Relaxed surfaces of Ca2Al2O5 (Ima2)

Miller indices refer to the conventional cell with roughly a = 14.5 Å, b = 5.5 Å, c = 5.3 Å. A slab's termination, or an adsorbate's site, needn't be the most stable one. Unless it was free, the lattice is the bulk crystal's, which may come from another functional.

A (211) slab (12 Al, 12 Ca and 30 O atoms), relaxed in r2SCAN with the first 18 atoms held:
54
Lattice="7.519 0 0 -0.1245 8.1094 0 0 0 24.2663" pbc="T T F"
O 3.729 7.113 9.612
O 0.973 3.158 9.744
Al 1.844 7.251 9.67
Al 5.603 7.251 9.67
O -0.031 7.378 9.751
O 5.562 1.064 10.375
Ca 7.427 5.045 10.56
O 2.239 0.868 10.75
Ca 3.858 4.96 10.723
Al 1.5 2.37 11.251
O 1.893 6.251 11.262
O 5.653 6.516 11.4
Al 5.838 2.111 11.747
O 5.562 3.835 11.824
Ca 3.667 7.78 11.99
O 0.036 1.893 12.164
O 2.239 3.639 12.199
Ca 0.098 7.694 12.153
O 7.494 0.661 6.233
O 3.771 0.843 6.241
O 5.101 5.298 6.504
Al 5.645 1.062 6.59
Al 1.836 1.152 6.59
O 1.583 2.777 7.093
Ca 3.582 6.725 7.235
Ca 7.099 6.42 7.253
O 5.735 2.54 7.547
Al 5.121 4.181 7.822
O 5.516 7.973 7.928
O 1.964 0.172 8.062
O 1.578 5.609 8.338
Al 1.909 3.888 8.368
Ca 7.452 1.399 8.735
O 3.627 3.731 8.757
Ca 3.857 1.404 8.894
O 5.861 5.335 8.985
O 0.088 5.387 12.914
Al 1.931 5.347 12.955
Al 5.729 5.432 12.984
O 3.791 5.587 13.009
O 4.929 1.409 13.154
O 1.795 7.555 13.797
Ca 3.831 3.324 13.867
O 5.823 7.038 13.959
Ca 0.241 3.007 14.416
Al 5.576 0.504 14.606
O 5.702 4.513 14.657
O 1.923 4.992 14.779
Al 2.571 0.618 14.86
O 2.264 2.235 14.929
Ca 0.12 6.32 15.052
Ca 3.956 5.965 15.22
O 7.03 1.052 15.294
O 4.078 0.101 15.535

A (211) slab (12 Al, 12 Ca and 30 O atoms), relaxed in r2SCAN with the first 18 atoms held:
54
Lattice="7.519 0 0 -0.1245 8.1094 0 0 0 24.2663" pbc="T T F"
O 4.078 0.101 6.232
O 7.03 1.052 6.473
Ca 3.956 5.965 6.547
Ca 0.12 6.32 6.715
O 2.264 2.235 6.838
Al 2.571 0.618 6.907
O 1.923 4.992 6.988
O 5.702 4.513 7.109
Al 5.576 0.504 7.161
Ca 0.241 3.007 7.35
O 5.823 7.038 7.808
Ca 3.831 3.324 7.9
O 1.795 7.555 7.97
O 4.929 1.409 8.613
Al 1.931 5.347 8.812
Al 5.729 5.432 8.783
O 3.791 5.587 8.758
O 0.088 5.387 8.852
O 0.07 1.94 9.58
O 2.282 3.663 9.596
Ca 0.131 7.717 9.668
Ca 3.696 7.744 9.796
O 5.539 3.82 9.931
Al 5.876 2.108 9.954
O 5.65 6.493 10.385
Al 1.515 2.399 10.494
O 1.865 6.241 10.553
O 2.262 0.905 11.01
Ca 3.883 4.928 11.085
Ca 7.402 5 11.171
O 5.573 1.045 11.331
O 1.015 3.195 12.022
Al 5.606 7.169 12.088
O -0.035 7.369 12.08
O 3.713 7.076 12.199
Al 1.815 7.152 12.205
Ca 3.86 1.375 12.814
O 5.861 5.312 12.772
Ca 7.457 1.402 13.008
O 3.633 3.723 13.044
Al 1.918 3.89 13.42
O 1.589 5.617 13.467
O 1.969 0.166 13.725
O 5.507 7.965 13.832
Al 5.131 4.171 13.958
O 5.758 2.537 14.207
Ca 7.096 6.437 14.537
Ca 3.604 6.742 14.583
O 1.564 2.783 14.689
Al 5.647 1.064 15.163
Al 1.837 1.159 15.182
O 5.127 5.296 15.269
O 7.49 0.654 15.534
O 3.778 0.853 15.539

A (211) slab with H2O added as an adsorbate (12 Al, 12 Ca, 2 H and 31 O atoms), relaxed in r2SCAN with the first 18 atoms held:
57
Lattice="7.519 0 0 -0.1245 8.1094 0 0 0 24.2663" pbc="T T F"
O 4.078 0.101 6.232
O 7.03 1.052 6.473
Ca 3.956 5.965 6.547
Ca 0.12 6.32 6.715
O 2.264 2.235 6.838
Al 2.571 0.618 6.907
O 1.923 4.992 6.988
O 5.702 4.513 7.109
Al 5.576 0.504 7.161
Ca 0.241 3.007 7.35
O 5.823 7.038 7.808
Ca 3.831 3.324 7.9
O 1.795 7.555 7.97
O 4.929 1.409 8.613
Al 1.931 5.347 8.812
Al 5.729 5.432 8.783
O 3.791 5.587 8.758
O 0.088 5.387 8.852
O 0.067 1.941 9.559
O 2.271 3.692 9.579
Ca 0.152 7.718 9.686
Ca 3.727 7.726 9.782
Al 5.878 2.098 9.947
O 5.533 3.809 9.939
Al 1.518 2.412 10.45
O 5.639 6.46 10.41
O 1.887 6.225 10.589
O 2.36 0.963 10.861
Ca 3.87 4.907 11.092
Ca 7.381 4.972 11.162
O 5.606 1.031 11.329
O 1 3.17 11.997
Al 5.631 7.094 12.149
O -0.038 7.318 12.061
O 3.75 7.047 12.284
Al 1.794 7.051 12.262
Ca 3.817 1.353 12.664
O 5.862 5.278 12.812
Ca 7.407 1.376 12.967
O 3.573 3.685 13.077
Al 1.852 3.822 13.445
O 1.959 0.231 13.547
O 1.566 5.572 13.522
Al 5.082 4.143 13.963
O 5.648 7.973 13.988
O 5.736 2.524 14.181
O 1.385 2.666 14.665
Ca 7.075 6.327 14.708
Ca 3.554 6.713 14.658
Al 1.974 1.087 15.099
Al 5.363 1.152 15.207
O 5.048 5.24 15.296
O 3.666 0.891 15.44
O 0.834 8.04 15.971
H 0.252 0.292 16.552
O 6.208 0.902 16.709
H 5.733 1.056 17.525

A (211) slab with H2O added as an adsorbate (12 Al, 12 Ca, 2 H and 31 O atoms), relaxed in r2SCAN with the first 18 atoms held:
57
Lattice="7.519 0 0 -0.1245 8.1094 0 0 0 24.2663" pbc="T T F"
O 4.078 0.101 6.232
O 7.03 1.052 6.473
Ca 3.956 5.965 6.547
Ca 0.12 6.32 6.715
O 2.264 2.235 6.838
Al 2.571 0.618 6.907
O 1.923 4.992 6.988
O 5.702 4.513 7.109
Al 5.576 0.504 7.161
Ca 0.241 3.007 7.35
O 5.823 7.038 7.808
Ca 3.831 3.324 7.9
O 1.795 7.555 7.97
O 4.929 1.409 8.613
Al 1.931 5.347 8.812
Al 5.729 5.432 8.783
O 3.791 5.587 8.758
O 0.088 5.387 8.852
O 0.068 1.942 9.575
O 2.281 3.667 9.594
Ca 0.136 7.721 9.669
Ca 3.703 7.747 9.79
O 5.537 3.812 9.948
Al 5.876 2.098 9.959
O 5.654 6.483 10.386
Al 1.511 2.403 10.492
O 1.867 6.244 10.555
O 2.265 0.908 10.989
Ca 3.871 4.941 11.068
Ca 7.389 5.011 11.179
O 5.583 1 11.315
O 1.002 3.2 12.018
Al 5.608 7.193 12.087
O -0.033 7.363 12.089
O 3.728 7.083 12.203
Al 1.827 7.159 12.204
Ca 3.876 1.373 12.806
O 5.845 5.37 12.806
Ca 7.474 1.384 13.018
O 3.618 3.733 13.003
Al 1.913 3.895 13.412
O 1.602 5.626 13.476
O 1.991 0.178 13.683
Al 5.135 4.147 13.885
O 5.516 7.974 13.912
O 5.746 2.507 14.02
Ca 7.148 6.493 14.529
Ca 3.66 6.73 14.579
O 1.569 2.803 14.696
Al 1.87 1.158 15.16
Al 5.613 1.188 15.227
O 5.139 5.081 15.347
O 0.068 0.663 15.532
O 3.726 0.864 15.513
H 5.498 3.395 16.369
O 5.812 2.498 16.684
H 6.777 2.573 16.747

A (211) slab with H2O added as an adsorbate (12 Al, 12 Ca, 2 H and 31 O atoms), relaxed in r2SCAN with the first 18 atoms held:
57
Lattice="7.519 0 0 -0.1245 8.1094 0 0 0 24.2663" pbc="T T F"
O 7.494 0.661 6.232
O 3.771 0.843 6.241
O 5.101 5.298 6.504
Al 5.645 1.062 6.59
Al 1.836 1.152 6.59
O 1.583 2.777 7.093
Ca 3.582 6.725 7.234
Ca 7.099 6.42 7.252
O 5.735 2.54 7.547
Al 5.121 4.181 7.822
O 5.516 7.973 7.927
O 1.964 0.172 8.062
O 1.578 5.609 8.338
Al 1.909 3.888 8.368
Ca 7.452 1.399 8.735
O 3.627 3.731 8.757
Ca 3.857 1.404 8.894
O 5.861 5.335 8.985
Al 1.798 7.146 9.558
O 3.711 7.091 9.554
Al 5.6 7.18 9.668
O -0.049 7.369 9.675
O 0.983 3.203 9.755
O 5.546 1.059 10.438
Ca 7.383 4.998 10.631
Ca 3.884 4.916 10.728
O 2.206 0.933 10.76
O 1.89 6.244 11.187
Al 1.482 2.434 11.304
O 5.632 6.512 11.381
Al 5.792 2.102 11.85
O 5.483 3.818 11.931
Ca 3.667 7.764 11.863
Ca 0.124 7.759 12.06
O 0.011 1.974 12.22
O 2.282 3.714 12.181
O 0.093 5.405 12.879
Al 1.956 5.476 12.965
Al 5.732 5.612 13.034
O 4.689 1.374 13.111
O 3.839 5.705 13.107
O 1.756 7.439 13.679
Ca 3.807 3.356 13.896
O 6.167 7.397 13.89
Ca 0.222 3.156 14.358
Al 5.455 0.634 14.598
Al 2.649 0.495 14.655
O 5.832 4.853 14.7
O 1.914 4.927 14.766
O 2.137 2.057 14.862
Ca 0.108 6.214 15.055
O 6.188 1.927 15.424
Ca 3.923 5.734 15.487
O 3.923 8.016 15.464
H 5.073 2.844 16.13
O 4.245 3.42 16.378
H 3.509 2.799 16.483

A (211) slab with H2O added as an adsorbate (12 Al, 12 Ca, 2 H and 31 O atoms), relaxed in r2SCAN with the first 18 atoms held:
57
Lattice="7.519 0 0 -0.1245 8.1094 0 0 0 24.2663" pbc="T T F"
O 7.494 0.661 6.232
O 3.771 0.843 6.241
O 5.101 5.298 6.504
Al 5.645 1.062 6.59
Al 1.836 1.152 6.59
O 1.583 2.777 7.093
Ca 3.582 6.725 7.234
Ca 7.099 6.42 7.252
O 5.735 2.54 7.547
Al 5.121 4.181 7.822
O 5.516 7.973 7.927
O 1.964 0.172 8.062
O 1.578 5.609 8.338
Al 1.909 3.888 8.368
Ca 7.452 1.399 8.735
O 3.627 3.731 8.757
Ca 3.857 1.404 8.894
O 5.861 5.335 8.985
O 3.715 7.085 9.582
Al 1.807 7.182 9.589
O 0.982 3.187 9.739
Al 5.601 7.208 9.7
O -0.044 7.388 9.703
O 5.54 1.047 10.423
Ca 7.4 5.007 10.597
O 2.26 0.908 10.739
Ca 3.889 4.942 10.7
O 1.859 6.246 11.207
Al 1.515 2.401 11.256
O 5.662 6.515 11.416
Al 5.857 2.104 11.797
O 5.527 3.814 11.849
Ca 3.66 7.783 11.968
O 2.285 3.69 12.131
Ca 0.117 7.697 12.138
O 0.057 1.924 12.155
O 0.084 5.286 12.922
Al 5.725 5.441 13.013
Al 1.958 5.451 12.952
O 3.836 5.639 13.031
O 4.947 1.4 13.165
O 1.789 7.297 13.73
Ca 3.703 3.238 13.869
O 6.032 7.129 14.033
Ca 0.289 3.124 14.19
Al 5.449 0.494 14.6
O 2.084 1.94 14.648
O 5.69 4.547 14.683
O 1.981 4.783 14.74
Al 2.351 0.322 15.012
Ca 0.146 6.057 15.142
Ca 3.921 5.883 15.262
O 4.021 0.012 15.497
O 6.621 1.484 15.462
H 7.308 1.001 15.939
O 1.184 7.752 16.362
H 1.396 8.057 17.244

A (211) slab with NH3 added as an adsorbate (12 Al, 12 Ca, 3 H, 1 N and 30 O atoms), relaxed in r2SCAN with the first 18 atoms held:
58
Lattice="7.519 0 0 -0.1245 8.1094 0 0 0 24.2663" pbc="T T F"
O 4.078 0.101 6.232
O 7.03 1.052 6.473
Ca 3.956 5.965 6.547
Ca 0.12 6.32 6.715
O 2.264 2.235 6.838
Al 2.571 0.618 6.907
O 1.923 4.992 6.988
O 5.702 4.513 7.109
Al 5.576 0.504 7.161
Ca 0.241 3.007 7.35
O 5.823 7.038 7.808
Ca 3.831 3.324 7.9
O 1.795 7.555 7.97
O 4.929 1.409 8.613
Al 1.931 5.347 8.812
Al 5.729 5.432 8.783
O 3.791 5.587 8.758
O 0.088 5.387 8.852
O 0.067 1.941 9.558
O 2.27 3.693 9.582
Ca 0.152 7.719 9.682
Ca 3.723 7.728 9.777
Al 5.879 2.096 9.949
O 5.532 3.807 9.944
O 5.642 6.464 10.401
Al 1.516 2.413 10.453
O 1.884 6.23 10.585
O 2.361 0.965 10.861
Ca 3.869 4.912 11.092
Ca 7.382 4.976 11.165
O 5.609 1.02 11.327
O 0.994 3.167 12.002
Al 5.628 7.112 12.131
O -0.04 7.324 12.067
Al 1.798 7.062 12.254
O 3.752 7.057 12.273
Ca 3.822 1.362 12.667
O 5.85 5.296 12.8
Ca 7.406 1.377 12.981
O 3.568 3.694 13.075
Al 1.848 3.822 13.448
O 1.967 0.234 13.543
O 1.566 5.573 13.511
Al 5.08 4.161 13.952
O 5.643 7.996 14.014
O 5.727 2.543 14.152
Ca 3.575 6.724 14.643
O 1.389 2.663 14.675
Ca 7.093 6.347 14.674
Al 1.971 1.072 15.105
Al 5.354 1.204 15.228
O 5.065 5.248 15.294
O 3.664 0.869 15.452
O 0.794 8.049 15.958
H 0.172 0.346 16.494
N 6.262 1.21 16.823
H 6.667 2.107 17.064
H 5.732 0.907 17.631

A (211) slab with NH3 added as an adsorbate (12 Al, 12 Ca, 3 H, 1 N and 30 O atoms), relaxed in r2SCAN with the first 18 atoms held:
58
Lattice="7.519 0 0 -0.1245 8.1094 0 0 0 24.2663" pbc="T T F"
O 4.078 0.101 6.232
O 7.03 1.052 6.473
Ca 3.956 5.965 6.547
Ca 0.12 6.32 6.715
O 2.264 2.235 6.838
Al 2.571 0.618 6.907
O 1.923 4.992 6.988
O 5.702 4.513 7.109
Al 5.576 0.504 7.161
Ca 0.241 3.007 7.35
O 5.823 7.038 7.808
Ca 3.831 3.324 7.9
O 1.795 7.555 7.97
O 4.929 1.409 8.613
Al 1.931 5.347 8.812
Al 5.729 5.432 8.783
O 3.791 5.587 8.758
O 0.088 5.387 8.852
O 0.074 1.946 9.583
O 2.284 3.681 9.573
Ca 0.151 7.712 9.693
Ca 3.705 7.729 9.795
Al 5.879 2.094 9.948
O 5.536 3.805 9.94
O 5.67 6.472 10.393
Al 1.537 2.413 10.461
O 1.843 6.224 10.584
O 2.302 0.933 10.928
Ca 3.871 4.902 11.084
Ca 7.388 4.976 11.17
O 5.618 1.001 11.317
O 1.048 3.196 12.008
Al 5.584 7.117 12.116
O 3.728 7.021 12.18
O -0.048 7.322 12.165
Al 1.834 7.059 12.274
Ca 3.888 1.339 12.753
O 5.852 5.313 12.787
Ca -0.012 1.37 12.868
O 3.644 3.675 13.044
Al 1.932 3.829 13.451
O 1.603 5.568 13.527
O 2.082 0.192 13.635
Al 5.14 4.136 13.935
O 5.342 8.01 13.981
O 5.873 2.541 14.108
Ca 7.023 6.378 14.583
O 1.612 2.678 14.697
Ca 3.536 6.688 14.725
Al 1.679 1.007 15.179
Al 5.977 1.161 15.21
O 5.104 5.205 15.288
O 0.043 0.462 15.414
O 2.819 0.202 16.22
H 3.611 0.701 16.59
N 5.087 1.463 16.778
H 4.867 2.438 16.949
H 5.519 1.108 17.62

A (211) slab with NH3 added as an adsorbate (12 Al, 12 Ca, 3 H, 1 N and 30 O atoms), relaxed in r2SCAN with the first 18 atoms held:
58
Lattice="7.519 0 0 -0.1245 8.1094 0 0 0 24.2663" pbc="T T F"
O 4.078 0.101 6.232
O 7.03 1.052 6.473
Ca 3.956 5.965 6.547
Ca 0.12 6.32 6.715
O 2.264 2.235 6.838
Al 2.571 0.618 6.907
O 1.923 4.992 6.988
O 5.702 4.513 7.109
Al 5.576 0.504 7.161
Ca 0.241 3.007 7.35
O 5.823 7.038 7.808
Ca 3.831 3.324 7.9
O 1.795 7.555 7.97
O 4.929 1.409 8.613
Al 1.931 5.347 8.812
Al 5.729 5.432 8.783
O 3.791 5.587 8.758
O 0.088 5.387 8.852
O 0.076 1.936 9.571
O 2.288 3.662 9.584
Ca 0.14 7.713 9.676
Ca 3.687 7.742 9.807
Al 5.881 2.104 9.945
O 5.544 3.818 9.933
O 5.629 6.486 10.396
Al 1.516 2.407 10.482
O 1.884 6.226 10.565
O 2.27 0.933 11.043
Ca 3.882 4.922 11.089
Ca 7.391 4.996 11.17
O 5.571 1.025 11.3
O 1.011 3.209 11.998
O -0.007 7.353 12.04
Al 5.631 7.168 12.094
Al 1.792 7.082 12.274
O 3.68 7.088 12.26
Ca 3.868 1.34 12.754
O 5.853 5.311 12.779
Ca 0.028 1.381 13.003
O 3.641 3.673 13.051
Al 1.917 3.862 13.406
O 1.592 5.585 13.481
O 5.59 7.978 13.757
O 1.834 0.106 13.932
Al 5.152 4.134 13.943
O 5.867 2.533 14.197
O 1.52 2.727 14.64
Ca 7.032 6.416 14.645
Ca 3.605 6.712 14.593
Al 5.567 1.055 15.11
Al 2.165 1.262 15.308
O 5.087 5.238 15.269
O 3.875 0.904 15.382
O 6.728 0.227 16.081
H 0 0.521 16.632
N 1.495 1.03 17.015
H 1.255 1.91 17.457
H 2.063 0.529 17.685

A (211) slab with NH3 added as an adsorbate (12 Al, 12 Ca, 3 H, 1 N and 30 O atoms), relaxed in r2SCAN with the first 18 atoms held:
58
Lattice="7.519 0 0 -0.1245 8.1094 0 0 0 24.2663" pbc="T T F"
O 4.078 0.101 6.232
O 7.03 1.052 6.473
Ca 3.956 5.965 6.547
Ca 0.12 6.32 6.715
O 2.264 2.235 6.838
Al 2.571 0.618 6.907
O 1.923 4.992 6.988
O 5.702 4.513 7.109
Al 5.576 0.504 7.161
Ca 0.241 3.007 7.35
O 5.823 7.038 7.808
Ca 3.831 3.324 7.9
O 1.795 7.555 7.97
O 4.929 1.409 8.613
Al 1.931 5.347 8.812
Al 5.729 5.432 8.783
O 3.791 5.587 8.758
O 0.088 5.387 8.852
O 0.078 1.932 9.556
O 2.293 3.658 9.582
Ca 0.153 7.71 9.702
Ca 3.699 7.731 9.819
Al 5.884 2.113 9.934
O 5.543 3.824 9.915
O 5.665 6.486 10.411
Al 1.52 2.395 10.469
O 1.856 6.22 10.573
O 2.253 0.91 11.029
Ca 3.863 4.884 11.091
Ca 7.394 4.987 11.147
O 5.594 1.073 11.318
O 0.987 3.203 11.968
Al 5.594 7.073 12.138
O 3.699 7.024 12.202
O -0.005 7.337 12.162
Al 1.835 7.081 12.3
Ca 3.866 1.32 12.785
O 5.84 5.213 12.77
Ca 7.411 1.399 12.904
O 3.574 3.649 13.073
Al 1.853 3.859 13.403
O 1.591 5.598 13.502
O 5.469 7.889 13.785
O 2.147 0.21 13.942
Al 5.094 4.068 13.962
O 5.657 2.404 14.233
O 1.274 2.786 14.607
Ca 7.057 6.316 14.575
Ca 3.641 6.709 14.744
Al 5.8 0.913 15.174
Al 1.472 1.211 15.313
O 5.128 5.17 15.28
O 7.434 0.439 15.497
O 4.572 0.281 16.189
H 3.776 0.734 16.63
N 2.323 1.31 16.942
H 2.484 2.257 17.261
H 1.893 0.818 17.713

A (211) slab with NH3 added as an adsorbate (12 Al, 12 Ca, 3 H, 1 N and 30 O atoms), relaxed in r2SCAN with the first 18 atoms held:
58
Lattice="7.519 0 0 -0.1245 8.1094 0 0 0 24.2663" pbc="T T F"
O 4.078 0.101 6.232
O 7.03 1.052 6.473
Ca 3.956 5.965 6.547
Ca 0.12 6.32 6.715
O 2.264 2.235 6.838
Al 2.571 0.618 6.907
O 1.923 4.992 6.988
O 5.702 4.513 7.109
Al 5.576 0.504 7.161
Ca 0.241 3.007 7.35
O 5.823 7.038 7.808
Ca 3.831 3.324 7.9
O 1.795 7.555 7.97
O 4.929 1.409 8.613
Al 1.931 5.347 8.812
Al 5.729 5.432 8.783
O 3.791 5.587 8.758
O 0.088 5.387 8.852
O 0.067 1.943 9.574
O 2.281 3.667 9.594
Ca 0.136 7.723 9.665
Ca 3.702 7.747 9.788
O 5.537 3.816 9.944
Al 5.875 2.103 9.958
O 5.655 6.487 10.385
Al 1.513 2.401 10.49
O 1.865 6.242 10.554
O 2.265 0.903 10.979
Ca 3.875 4.937 11.076
Ca 7.394 5.01 11.178
O 5.583 1.02 11.326
O 1.008 3.197 12.017
Al 5.605 7.192 12.084
O -0.041 7.367 12.088
O 3.729 7.081 12.194
Al 1.824 7.168 12.192
Ca 3.883 1.379 12.825
O 5.85 5.354 12.802
Ca 7.465 1.395 13.017
O 3.625 3.731 13.027
Al 1.912 3.888 13.419
O 1.597 5.621 13.472
O 1.99 0.186 13.656
Al 5.131 4.164 13.923
O 5.502 7.988 13.904
O 5.751 2.525 14.112
Ca 7.131 6.479 14.51
Ca 3.635 6.742 14.566
O 1.562 2.782 14.692
Al 1.858 1.131 15.153
Al 5.666 1.15 15.25
O 5.122 5.178 15.332
O 0.073 0.612 15.526
O 3.673 0.818 15.561
H 5.492 3.277 16.538
N 5.679 2.322 16.88
H 6.584 2.326 17.338
H 4.962 2.093 17.557

A (211) slab with NH3 added as an adsorbate (12 Al, 12 Ca, 3 H, 1 N and 30 O atoms), relaxed in r2SCAN with the first 18 atoms held:
58
Lattice="7.519 0 0 -0.1245 8.1094 0 0 0 24.2663" pbc="T T F"
O 7.494 0.661 6.232
O 3.771 0.843 6.241
O 5.101 5.298 6.504
Al 5.645 1.062 6.59
Al 1.836 1.152 6.59
O 1.583 2.777 7.093
Ca 3.582 6.725 7.234
Ca 7.099 6.42 7.252
O 5.735 2.54 7.547
Al 5.121 4.181 7.822
O 5.516 7.973 7.927
O 1.964 0.172 8.062
O 1.578 5.609 8.338
Al 1.909 3.888 8.368
Ca 7.452 1.399 8.735
O 3.627 3.731 8.757
Ca 3.857 1.404 8.894
O 5.861 5.335 8.985
O 3.715 7.086 9.584
Al 1.808 7.179 9.587
O 0.977 3.19 9.736
Al 5.601 7.211 9.702
O -0.043 7.387 9.704
O 5.542 1.049 10.419
Ca 7.399 5.009 10.6
O 2.263 0.913 10.735
Ca 3.891 4.946 10.701
Al 1.515 2.404 11.248
O 1.859 6.249 11.207
O 5.659 6.516 11.419
Al 5.854 2.101 11.798
O 5.516 3.811 11.868
Ca 3.656 7.786 11.973
O 0.057 1.924 12.144
O 2.281 3.697 12.123
Ca 0.116 7.699 12.14
O 0.079 5.283 12.924
Al 1.954 5.46 12.954
Al 5.726 5.456 13.027
O 3.839 5.65 13.041
O 4.943 1.389 13.156
O 1.781 7.283 13.726
Ca 3.717 3.241 13.834
O 6.084 7.169 14.027
Ca 0.334 3.128 14.154
Al 5.448 0.502 14.612
O 2.111 1.916 14.605
O 5.68 4.577 14.711
O 1.977 4.766 14.734
Al 2.352 0.302 15.009
Ca 0.142 6.049 15.154
Ca 3.883 5.871 15.282
O 3.895 8.095 15.485
N 6.56 1.597 15.613
H 7.249 1.103 16.17
H 6.058 2.214 16.244
O 1.261 7.674 16.379
H 1.439 8.011 17.256

A (211) slab with NH3 added as an adsorbate (12 Al, 12 Ca, 3 H, 1 N and 30 O atoms), relaxed in r2SCAN with the first 18 atoms held:
58
Lattice="7.519 0 0 -0.1245 8.1094 0 0 0 24.2663" pbc="T T F"
O 7.494 0.661 6.232
O 3.771 0.843 6.241
O 5.101 5.298 6.504
Al 5.645 1.062 6.59
Al 1.836 1.152 6.59
O 1.583 2.777 7.093
Ca 3.582 6.725 7.234
Ca 7.099 6.42 7.252
O 5.735 2.54 7.547
Al 5.121 4.181 7.822
O 5.516 7.973 7.927
O 1.964 0.172 8.062
O 1.578 5.609 8.338
Al 1.909 3.888 8.368
Ca 7.452 1.399 8.735
O 3.627 3.731 8.757
Ca 3.857 1.404 8.894
O 5.861 5.335 8.985
O 3.714 7.087 9.583
Al 1.808 7.188 9.594
O 0.986 3.187 9.742
Al 5.601 7.207 9.7
O -0.043 7.388 9.704
O 5.542 1.047 10.419
Ca 7.406 5.011 10.593
O 2.255 0.903 10.741
Ca 3.883 4.941 10.699
O 1.861 6.248 11.213
Al 1.511 2.398 11.261
O 5.661 6.512 11.413
Al 5.854 2.105 11.793
O 5.532 3.816 11.837
Ca 3.655 7.778 11.973
O 2.278 3.681 12.148
Ca 0.118 7.694 12.147
O 0.052 1.919 12.159
O 0.087 5.285 12.92
Al 5.727 5.428 12.998
Al 1.957 5.455 12.965
O 3.836 5.63 13.027
O 4.929 1.403 13.151
O 1.788 7.297 13.752
Ca 3.687 3.223 13.888
O 6.028 7.13 14.014
Ca 0.295 3.129 14.189
Al 5.433 0.49 14.577
O 2.07 1.929 14.691
O 5.696 4.541 14.67
O 1.983 4.792 14.758
Al 2.344 0.309 15.064
Ca 0.126 6.065 15.142
Ca 3.949 5.874 15.248
O 6.581 1.511 15.438
O 3.907 8.1 15.489
H 7.185 1.021 16
N 1.202 7.763 16.573
H 1.098 0.426 17.195
H 1.776 7.177 17.177

A (211) slab (12 Al, 12 Ca and 30 O atoms), relaxed in r2SCAN with the first 18 atoms held:
54
Lattice="7.519 0 0 -0.1245 8.1094 0 0 0 24.2663" pbc="T T F"
O 7.494 0.661 6.232
O 3.771 0.843 6.241
O 5.101 5.298 6.504
Al 5.645 1.062 6.59
Al 1.836 1.152 6.59
O 1.583 2.777 7.093
Ca 3.582 6.725 7.234
Ca 7.099 6.42 7.252
O 5.735 2.54 7.547
Al 5.121 4.181 7.822
O 5.516 7.973 7.927
O 1.964 0.172 8.062
O 1.578 5.609 8.338
Al 1.909 3.888 8.368
Ca 7.452 1.399 8.735
O 3.627 3.731 8.757
Ca 3.857 1.404 8.894
O 5.861 5.335 8.985
O 3.713 7.095 9.574
Al 1.812 7.195 9.6
O 0.985 3.185 9.747
Al 5.599 7.196 9.687
O -0.044 7.389 9.696
O 5.547 1.056 10.46
Ca 7.396 5.011 10.591
Ca 3.887 4.944 10.687
O 2.236 0.893 10.751
O 1.863 6.252 11.217
Al 1.497 2.395 11.274
O 5.647 6.497 11.379
Al 5.869 2.11 11.847
O 5.526 3.821 11.849
Ca 3.707 7.762 11.977
O 2.288 3.669 12.141
Ca 0.117 7.726 12.097
O 0.065 1.948 12.217
O 0.082 5.401 12.902
Al 1.931 5.355 12.92
Al 5.724 5.432 12.993
O 3.788 5.608 12.996
O 4.942 1.415 13.226
Ca 3.817 3.339 13.849
O 1.805 7.571 13.775
O 5.813 7.042 13.947
Ca 0.242 3.016 14.49
Al 5.583 0.489 14.648
O 5.692 4.513 14.658
Al 2.594 0.623 14.845
O 1.913 4.992 14.752
O 2.273 2.238 14.93
Ca 0.14 6.384 15.024
Ca 3.944 5.959 15.215
O 7.058 0.999 15.332
O 4.076 0.085 15.562
